Relaxed structures: R-3m NaHoS2(10-14) on Fm-3m BaO(100)

1 cell of NaHoS2(10-14) on 2 of BaO(100), with [1-210] along [011]; the film is strained by −0.8% and −2.1% in the plane and +1.0% along its normal. The learned potential PET-MAD placed the film on the substrate, for up to three pairs of terminations. DFT then relaxed up to 6 Å on each side of the interface, with the rest of the substrate held and the rest of the film rigid, and the same atoms of each slab alone.

The interface (14 Ba, 7 Ho, 7 Na, 14 O and 14 S atoms), relaxed in r2SCAN+rVV10:
56
Lattice="3.9007 0 0 0 7.8013 0 0 0 50.4" pbc="T T F"
Ba 3.9 3.9 6.81
Ba 3.9 7.8 6.81
O 1.946 1.942 6.948
O 1.946 5.843 6.948
O 3.893 0.004 9.482
Ba 1.953 1.954 9.54
O 3.893 3.905 9.482
Ba 1.953 5.855 9.54
Ba 0 0 12.32
O 1.95 1.95 12.32
Ba 0 3.901 12.32
O 1.95 5.851 12.32
O 0 0 15.078
Ba 1.95 1.95 15.078
O 0 3.901 15.078
Ba 1.95 5.851 15.078
Ba 0 0 17.837
O 1.95 1.95 17.837
Ba 0 3.901 17.837
O 1.95 5.851 17.837
O 0.003 0.08 20.579
Ba 1.953 1.954 20.582
O 0.003 3.834 20.603
Ba 1.95 5.846 20.583
O 1.958 5.861 23.121
Ba 0.004 7.728 23.411
Ba 0.003 3.988 23.454
O 1.959 1.987 23.979
Ho 1.958 1.912 26.185
S 0.008 0.066 26.386
S 0.009 3.848 26.475
Na 1.959 5.903 26.625
S 1.959 1.965 29.065
Ho 0.009 3.779 29.25
Na 0.009 7.752 29.254
S 1.959 5.68 29.364
S 0.01 3.813 31.967
Na 1.959 1.806 32.069
Ho 1.96 5.707 32.067
S 0.008 7.602 32.171
S 1.96 5.712 34.794
Na 0.009 3.705 34.896
Ho 0.009 7.606 34.895
S 1.959 1.7 34.998
S 0.01 7.611 37.621
Ho 1.96 1.703 37.722
Na 1.959 5.604 37.723
S 0.008 3.599 37.825
S 1.96 1.723 40.474
Ho 0.009 3.59 40.587
S 1.959 5.5 40.608
Na 0.009 7.526 40.594
S 0.012 3.712 43.328
Ho 1.96 5.635 43.256
Na 1.962 1.611 43.42
S 0.011 7.398 43.57

The strained slab of R-3m NaHoS2(10-14) alone (7 Ho, 7 Na and 14 S atoms), relaxed in r2SCAN+rVV10:
28
Lattice="3.9007 0 0 0 7.8013 0 0 0 30.72" pbc="T T F"
S 0.011 0.064 6.723
Na 1.961 5.83 6.843
Ho 1.961 1.813 7.039
S 0.011 3.719 6.957
S 1.961 1.942 9.659
Ho 0.011 3.842 9.685
Na 0.011 7.704 9.668
S 1.961 5.694 9.798
S 0.011 3.832 12.43
Na 1.961 1.825 12.532
Ho 1.961 5.726 12.531
S 0.01 7.622 12.634
S 1.962 5.731 15.258
Na 0.01 3.725 15.359
Ho 0.011 7.625 15.358
S 1.96 1.719 15.462
S 0.011 7.63 18.085
Ho 1.961 1.723 18.185
Na 1.961 5.624 18.187
S 0.01 3.619 18.289
S 1.962 1.742 20.937
Ho 0.011 3.609 21.05
S 1.961 5.52 21.072
Na 0.01 7.545 21.057
Ho 1.961 5.655 23.719
S 0.013 3.732 23.791
Na 1.963 1.631 23.883
S 0.013 7.417 24.033
